Relaxed surfaces of Y4HfN5 (I4)

Miller indices refer to the conventional cell with roughly a = 7.6 Å, c = 4.8 Å. A slab's termination, or an adsorbate's site, needn't be the most stable one. Unless it was free, the lattice is the bulk crystal's, which may come from another functional.

A (130) slab with HfN3Y4 beyond the crystal's formula (10 Hf, 48 N and 40 Y atoms), relaxed in r2SCAN:
98
Lattice="4.8135 0 0 0 24.0238 0 0 0 25.17" pbc="T T F"
Y 4.807 0.016 7.839
Y 2.406 2.44 7.822
Y 0 4.809 7.799
N 2.407 4.816 7.765
Y 2.402 7.259 7.812
N 0.007 7.408 7.819
N 0.005 11.831 7.826
Y 2.401 11.952 7.834
Y 4.811 14.348 7.846
Y 2.403 16.659 7.797
N 4.811 16.821 7.762
Y 4.808 19.227 7.793
N 0.197 21.635 7.844
N 2.41 23.865 7.817
N 0 2.409 7.948
N 2.555 9.607 7.886
Hf 4.712 9.608 8.014
N 2.407 14.377 7.953
Hf 2.299 21.791 7.983
N 2.397 21.641 10.049
N 4.806 0.136 10.149
N 2.402 2.414 10.122
N 4.811 4.709 10.112
N 4.796 9.606 10.079
N 4.808 14.393 10.139
N 2.401 16.682 10.122
Y 2.405 0.049 10.249
Hf 4.811 2.411 10.173
Y 2.404 4.813 10.175
Y 4.81 7.181 10.214
Y 4.81 12.028 10.241
N 2.399 12.106 10.168
Hf 2.404 14.389 10.206
Y 4.809 16.812 10.175
N 4.807 19.22 10.205
Y 4.799 21.603 10.222
N 2.399 7.214 10.258
Y 2.39 9.604 10.25
Y 2.401 19.184 10.268
N 4.808 2.416 12.44
Y 4.805 4.816 12.55
N 2.403 14.402 12.457
Y 4.81 0.005 12.591
Y 2.402 2.413 12.564
N 2.401 4.943 12.562
Hf 2.414 7.207 12.585
N 4.787 7.207 12.585
N 2.401 9.472 12.608
Y 4.805 9.598 12.62
Y 2.402 12.001 12.606
Y 4.81 14.409 12.579
Y 2.399 16.811 12.563
N 4.808 16.948 12.577
N 2.41 19.219 12.585
Hf 4.8 19.219 12.585
N 4.808 21.49 12.593
Y 2.399 21.627 12.607
N 2.403 0.013 12.713
N 4.808 11.998 12.73
Y 4.81 2.386 14.929
Y 2.39 4.81 14.92
N 2.399 7.2 14.912
Y 2.405 14.365 14.921
Y 4.799 16.835 14.948
Y 2.401 19.254 14.902
Hf 2.404 0.025 14.964
N 4.808 0.022 15.031
N 2.399 2.308 15.002
Y 4.81 7.233 14.956
Y 2.404 9.601 14.995
N 2.402 12 15.048
Hf 4.811 12.003 14.997
N 4.806 14.278 15.021
N 4.807 19.218 14.965
Y 4.809 21.626 14.995
N 2.401 21.756 15.048
N 4.796 4.808 15.091
N 4.811 9.705 15.058
N 2.397 16.797 15.121
N 2.407 0.037 17.217
Hf 4.712 4.807 17.156
N 0 12.005 17.222
Hf 2.299 16.647 17.187
Y 4.811 0.067 17.324
Y 2.401 2.463 17.336
N 0.005 2.583 17.344
N 2.555 4.808 17.284
Y 2.406 11.975 17.348
Y 4.807 14.398 17.331
N 0.197 16.803 17.326
N 0.007 7.007 17.351
Y 2.402 7.155 17.358
Y 0 9.605 17.371
N 2.407 9.599 17.405
N 2.41 14.573 17.353
Y 4.808 19.211 17.377
N 4.811 21.617 17.408
Y 2.403 21.779 17.373

A (130) slab with HfN3Y4 beyond the crystal's formula (5 Hf, 23 N and 20 Y atoms), relaxed in r2SCAN:
48
Lattice="4.8135 0 0 2.4068 12.0119 0 0 0 24.92" pbc="T T F"
Y 2.404 2.36 7.652
N 2.408 5.02 7.691
Y 4.812 4.982 7.671
N 2.407 9.469 7.699
Y 4.812 9.54 7.722
Y 2.404 11.834 7.675
N 2.405 0.006 7.805
N 4.879 7.218 7.765
Hf 2.365 7.225 7.911
N 2.405 2.286 9.944
N 2.4 7.213 9.964
N 4.81 9.728 10.039
N 2.405 12.002 9.978
Hf 4.81 12.003 10.04
Y 4.811 2.409 10.103
Y 2.404 4.773 10.069
N 4.809 4.816 10.136
Y 4.807 7.208 10.146
Y 2.405 9.627 10.131
N 2.404 0.004 12.307
Y 2.402 2.406 12.427
N 4.811 2.529 12.412
Y 7.217 12.009 12.436
N 2.393 4.805 12.46
Hf 4.817 4.805 12.46
N 4.81 7.08 12.508
Y 2.403 7.203 12.493
Y 4.81 9.613 12.484
N 2.403 9.605 12.613
Y 4.807 2.401 14.774
N 4.809 4.794 14.784
Y 4.812 7.201 14.817
Y 4.812 11.994 14.789
Y 2.404 4.837 14.851
Hf 2.403 9.619 14.88
N 4.813 9.619 14.942
N 2.403 11.893 14.881
N 2.399 2.397 14.956
N 2.405 7.323 14.976
Hf 2.363 2.384 17.009
N 2.405 9.603 17.115
N 2.407 0.14 17.221
Y 4.813 0.07 17.198
N 4.883 2.392 17.155
N 2.408 4.59 17.229
Y 4.812 4.628 17.249
Y 4.812 9.788 17.244
Y 2.405 7.25 17.268

A (130) slab with Hf2N4Y8 beyond the crystal's formula (10 Hf, 44 N and 40 Y atoms), relaxed in r2SCAN:
94
Lattice="4.8135 0 0 0 24.0238 0 0 0 24.92" pbc="T T F"
Y 2.399 2.179 7.64
Y 4.805 5.019 7.667
N 2.407 9.525 7.729
Y 2.406 11.887 7.695
Y 4.811 14.392 7.656
Y 2.405 16.969 7.668
N 4.813 16.996 7.689
N 4.811 21.441 7.697
Y 2.405 21.508 7.719
Y 4.81 23.773 7.68
N 0.127 7.272 7.764
Y 0.001 9.615 7.762
N 4.81 12.048 7.826
N 2.454 19.197 7.757
N 2.406 23.96 7.801
Hf 2.344 7.424 7.915
Hf 4.782 19.208 7.905
N 2.401 2.243 9.933
N 2.401 7.249 9.963
N 2.406 12.03 9.995
N 4.812 14.312 9.96
N 4.807 19.205 9.957
N 2.403 21.703 10.04
N 0.004 23.988 9.972
Y 4.809 2.41 10.075
Y 2.403 4.774 10.11
N 4.807 4.826 10.082
Y 4.805 7.222 10.146
N 4.81 9.761 10.065
Hf 4.809 12.032 10.06
Y 2.404 14.429 10.117
N 2.402 16.821 10.138
Y 4.81 16.775 10.072
Y 2.401 19.2 10.139
Y 4.811 21.611 10.131
Hf 2.398 23.98 10.058
Y 2.407 9.667 10.173
N 4.809 12.034 12.322
N 2.403 24.004 12.3
Y 2.402 2.397 12.413
N 4.81 2.523 12.402
Y 4.809 14.435 12.436
N 2.403 14.547 12.422
Y 4.811 24.008 12.421
N 2.408 4.805 12.46
Hf 4.802 4.805 12.46
N 4.81 7.087 12.518
Y 2.402 7.213 12.507
Y 4.811 9.625 12.499
Y 2.403 12.034 12.45
Hf 2.406 16.817 12.46
N 4.805 16.817 12.46
N 2.403 19.087 12.498
Y 4.809 19.199 12.484
Y 2.403 21.599 12.47
N 2.403 9.629 12.62
N 4.809 21.6 12.598
Y 2.407 23.966 14.747
Y 4.805 2.388 14.774
Y 2.403 4.835 14.81
N 4.807 4.783 14.838
Y 4.809 7.199 14.845
Y 4.811 12.023 14.789
Y 2.401 14.433 14.781
N 2.402 16.812 14.782
Y 4.81 16.858 14.848
Y 2.404 19.204 14.803
N 0.004 9.645 14.948
Hf 2.398 9.653 14.862
N 2.403 11.93 14.88
N 2.406 21.603 14.925
Hf 4.809 21.602 14.86
N 4.81 23.873 14.855
N 2.401 2.361 14.957
N 2.401 7.366 14.987
N 4.807 14.428 14.963
N 4.812 19.321 14.96
Hf 2.344 2.185 17.005
Hf 4.782 14.425 17.015
N 2.406 9.673 17.119
N 4.81 21.585 17.094
N 2.407 0.085 17.191
N 0.127 2.338 17.156
Y 4.81 9.86 17.24
Y 2.405 12.126 17.201
N 4.811 12.193 17.223
N 2.454 14.436 17.163
N 4.813 16.637 17.231
Y 2.406 21.746 17.225
Y 0.001 24.018 17.158
Y 4.805 4.59 17.253
Y 2.399 7.43 17.28
Y 2.405 16.664 17.252
Y 4.811 19.242 17.264

A (130) slab with HfNY4 beyond the crystal's formula (5 Hf, 21 N and 20 Y atoms), relaxed in r2SCAN:
46
Lattice="4.8135 0 0 2.4068 12.0119 0 0 0 24.92" pbc="T T F"
Y 2.4 2.203 7.645
Y 4.802 4.998 7.649
N 2.406 9.483 7.73
Y 2.404 11.818 7.701
N 4.931 7.236 7.756
Y 4.814 9.57 7.758
N 4.808 11.982 7.821
Hf 2.349 7.387 7.906
N 2.402 2.259 9.949
N 2.401 7.23 9.957
N 7.214 12.006 9.99
Y 4.809 2.423 10.087
Y 2.402 4.769 10.111
N 4.806 4.819 10.088
Y 4.805 7.199 10.138
N 4.81 9.725 10.063
Hf 4.812 11.998 10.076
Y 2.407 9.637 10.171
N 4.81 12.01 12.314
Y 4.811 0.011 12.434
Y 2.402 2.414 12.423
N 4.81 2.528 12.411
N 2.412 4.805 12.46
Hf 4.798 4.805 12.46
N 4.81 7.081 12.509
Y 2.402 7.196 12.497
Y 4.811 9.599 12.486
N 2.404 9.611 12.606
Y 4.813 11.984 14.749
Y 4.805 2.41 14.782
Y 2.402 4.841 14.809
N 4.806 4.79 14.832
Y 4.809 7.187 14.833
Hf 2.406 9.623 14.844
N 4.807 9.616 14.93
N 2.403 11.896 14.857
N 2.401 2.38 14.963
N 2.402 7.351 14.971
Hf 2.349 2.223 17.014
N 2.402 9.639 17.099
Y 4.814 0.039 17.162
N 2.406 0.127 17.19
N 4.931 2.373 17.164
Y 4.811 9.804 17.219
Y 4.802 4.611 17.271
Y 2.4 7.406 17.275

A (130) slab (3 Hf, 15 N and 12 Y atoms), relaxed in RPBE:
30
Lattice="4.8629 0 0 2.4314 12.1229 0 0 0 20.4044" pbc="T T F"
N 2.428 4.832 7.746
Y 2.43 2.416 7.837
Y 4.859 4.818 7.801
Y 2.42 7.332 7.781
N 4.87 7.492 7.77
N 4.867 11.943 7.798
Y 2.426 12.084 7.832
N 4.863 2.412 7.949
N 2.591 9.705 7.866
Hf 4.75 9.709 8.011
N 4.835 9.697 10.143
Y 2.43 0.022 10.241
N 4.857 0.1 10.231
N 2.432 2.425 10.202
Hf 4.859 2.425 10.202
N 4.856 4.75 10.173
Y 2.43 4.827 10.164
Y 4.845 7.245 10.161
Y 2.413 9.726 10.244
N 2.404 7.275 10.261
Hf 2.319 7.263 12.393
N 4.863 2.437 12.456
N 5.022 7.268 12.539
Y 4.859 0.031 12.604
Y 2.43 2.433 12.567
Y 4.857 4.888 12.572
N 2.436 5.029 12.606
N 2.437 9.48 12.635
Y 4.852 9.64 12.623
N 2.429 0.017 12.658

A (130) slab with N added as an adsorbate (6 Hf, 31 N and 24 Y atoms), relaxed in RPBE with the first 38 atoms held:
61
Lattice="9.7258 0 0 2.4314 12.1229 0 0 0 20.4044" pbc="T T F"
N 2.428 4.832 6.496
N 7.291 4.832 6.496
Y 2.42 7.332 6.531
Y 7.283 7.332 6.531
N 4.87 7.492 6.52
N 9.732 7.492 6.52
N 4.867 11.943 6.548
N 9.729 11.943 6.548
Y 2.43 2.416 6.587
Y 7.292 2.416 6.587
Y 4.859 4.818 6.551
Y 9.722 4.818 6.551
N 2.591 9.705 6.616
N 7.454 9.705 6.616
Y 2.426 12.084 6.582
Y 7.289 12.084 6.582
N 4.863 2.412 6.699
N 9.726 2.412 6.699
Hf 4.75 9.709 6.761
Hf 9.613 9.709 6.761
N 4.856 4.75 8.923
N 9.719 4.75 8.923
Y 2.43 4.827 8.914
Y 7.293 4.827 8.914
Y 4.845 7.245 8.911
Y 9.708 7.245 8.911
N 4.835 9.697 8.893
N 9.698 9.697 8.893
Y 2.43 0.022 8.991
Y 7.293 0.022 8.991
N 4.857 0.1 8.981
N 9.72 0.1 8.981
N 2.432 2.425 8.952
Hf 4.859 2.425 8.952
N 7.295 2.425 8.952
Hf 9.722 2.425 8.952
Y 2.413 9.726 8.994
Y 7.276 9.726 8.994
N 2.405 7.274 9.015
N 7.267 7.281 9.019
N 4.862 2.445 10.99
Hf 2.318 7.266 11.14
Hf 7.186 7.264 11.144
N 9.725 2.436 11.21
Y 9.723 0.027 11.348
Y 9.721 4.887 11.318
N 2.431 5.029 11.329
N 7.303 5.039 11.329
N 5.014 7.256 11.286
N 9.876 7.268 11.288
N 7.294 0.01 11.379
Y 4.862 0.063 11.447
Y 2.448 2.433 11.389
Y 7.28 2.426 11.388
Y 4.859 4.864 11.412
N 2.434 9.482 11.388
N 7.293 9.487 11.383
Y 4.849 9.639 11.383
Y 9.72 9.638 11.371
N 4.851 12.12 11.374
N 4.857 2.446 12.386

A (130) slab with N added as an adsorbate (6 Hf, 31 N and 24 Y atoms), relaxed in RPBE with the first 38 atoms held:
61
Lattice="9.7258 0 0 2.4314 12.1229 0 0 0 20.4044" pbc="T T F"
N 2.428 4.832 6.496
N 7.291 4.832 6.496
Y 2.42 7.332 6.531
Y 7.283 7.332 6.531
N 4.87 7.492 6.52
N 9.732 7.492 6.52
N 4.867 11.943 6.548
N 9.729 11.943 6.548
Y 2.43 2.416 6.587
Y 7.292 2.416 6.587
Y 4.859 4.818 6.551
Y 9.722 4.818 6.551
N 2.591 9.705 6.616
N 7.454 9.705 6.616
Y 2.426 12.084 6.582
Y 7.289 12.084 6.582
N 4.863 2.412 6.699
N 9.726 2.412 6.699
Hf 4.75 9.709 6.761
Hf 9.613 9.709 6.761
N 4.856 4.75 8.923
N 9.719 4.75 8.923
Y 2.43 4.827 8.914
Y 7.293 4.827 8.914
Y 4.845 7.245 8.911
Y 9.708 7.245 8.911
N 4.835 9.697 8.893
N 9.698 9.697 8.893
Y 2.43 0.022 8.991
Y 7.293 0.022 8.991
N 4.857 0.1 8.981
N 9.72 0.1 8.981
N 2.432 2.425 8.952
Hf 4.859 2.425 8.952
N 7.295 2.425 8.952
Hf 9.722 2.425 8.952
Y 2.413 9.726 8.994
Y 7.276 9.726 8.994
N 2.413 7.279 9.011
N 7.267 7.263 8.987
Hf 2.339 7.257 11.134
N 7.294 9.583 11.145
N 4.863 2.433 11.197
N 9.722 2.439 11.214
Hf 7.155 7.243 11.224
Y 2.419 2.437 11.309
Y 7.307 2.436 11.313
Y 4.845 4.874 11.32
Y 9.734 4.887 11.317
N 4.991 7.255 11.268
N 9.932 7.264 11.258
N 2.428 0.001 11.4
N 7.29 0.012 11.394
Y 9.723 0.026 11.356
Y 4.866 0.062 11.37
N 2.44 5.024 11.351
N 7.295 5.048 11.366
N 2.456 9.495 11.392
Y 4.858 9.63 11.481
Y 9.689 9.604 11.497
N 7.385 9.122 12.477

A (001) slab (3 Hf, 15 N and 12 Y atoms), relaxed in RPBE with the first 10 atoms held:
30
Lattice="7.6672 0 0 0 7.6672 0 0 0 20.2888" pbc="T T F"
Y 2.295 0.774 10.136
N 4.558 1.654 10.133
Y 6.893 2.295 10.136
N 1.654 3.109 10.133
Hf 3.834 3.834 10.081
N 6.013 4.558 10.133
Y 0.774 5.372 10.136
N 3.109 6.013 10.133
Y 5.372 6.893 10.136
N 0 0 10.207
N 2.153 0.716 7.738
Y 4.659 1.521 7.744
N 6.951 2.153 7.738
Y 1.521 3.009 7.744
Y 6.146 4.659 7.744
N 0.716 5.514 7.738
Y 3.009 6.146 7.744
N 5.514 6.951 7.738
N 3.834 3.834 7.854
Hf 0 0 7.962
Hf 0 0 12.357
N 3.834 3.834 12.413
N 2.164 0.722 12.538
Y 4.642 1.535 12.52
N 6.945 2.164 12.538
Y 1.535 3.026 12.52
Y 6.133 4.642 12.52
N 0.722 5.503 12.538
Y 3.026 6.133 12.52
N 5.503 6.945 12.538

A (001) slab with N added as an adsorbate (3 Hf, 16 N and 12 Y atoms), relaxed in RPBE with the first 20 atoms held:
31
Lattice="7.6672 0 0 0 7.6672 0 0 0 20.2888" pbc="T T F"
N 2.164 0.722 6.5
Y 4.642 1.535 6.519
N 6.945 2.164 6.5
Y 1.535 3.026 6.519
Y 6.133 4.642 6.519
N 0.722 5.503 6.5
Y 3.026 6.133 6.519
N 5.503 6.945 6.5
N 3.834 3.834 6.625
Hf 0 0 6.682
N 0 0 8.831
Y 2.295 0.774 8.903
N 4.558 1.654 8.905
Y 6.893 2.295 8.903
N 1.654 3.109 8.905
N 6.013 4.558 8.905
Y 0.774 5.372 8.903
N 3.109 6.013 8.905
Y 5.372 6.893 8.903
Hf 3.834 3.834 8.957
N 3.834 3.833 10.992
Hf 0 0 11.089
N 2.146 0.698 11.282
N 6.969 2.146 11.282
N 0.698 5.521 11.282
N 5.521 6.969 11.282
Y 4.665 1.553 11.373
Y 1.553 3.003 11.373
Y 6.114 4.665 11.373
Y 3.003 6.114 11.373
N 3.834 3.834 12.386

A (001) slab with N added as an adsorbate (3 Hf, 16 N and 12 Y atoms), relaxed in RPBE with the first 20 atoms held:
31
Lattice="7.6672 0 0 0 7.6672 0 0 0 20.2888" pbc="T T F"
N 2.153 0.716 6.488
Y 4.659 1.521 6.494
N 6.951 2.153 6.488
Y 1.521 3.009 6.494
Y 6.146 4.659 6.494
N 0.716 5.514 6.488
Y 3.009 6.146 6.494
N 5.514 6.951 6.488
N 3.834 3.834 6.604
Hf 0 0 6.712
Hf 3.834 3.834 8.831
Y 2.295 0.774 8.886
N 4.558 1.654 8.883
Y 6.893 2.295 8.886
N 1.654 3.109 8.883
N 6.013 4.558 8.883
Y 0.774 5.372 8.886
N 3.109 6.013 8.883
Y 5.372 6.893 8.886
N 0 0 8.957
N 3.834 3.833 10.911
Hf 0 0 11.113
N 2.157 0.704 11.269
Y 4.649 1.566 11.347
N 6.963 2.158 11.269
Y 1.566 3.018 11.347
Y 6.101 4.648 11.347
N 0.704 5.509 11.269
Y 3.019 6.101 11.347
N 5.51 6.963 11.269
N 3.834 3.834 12.319
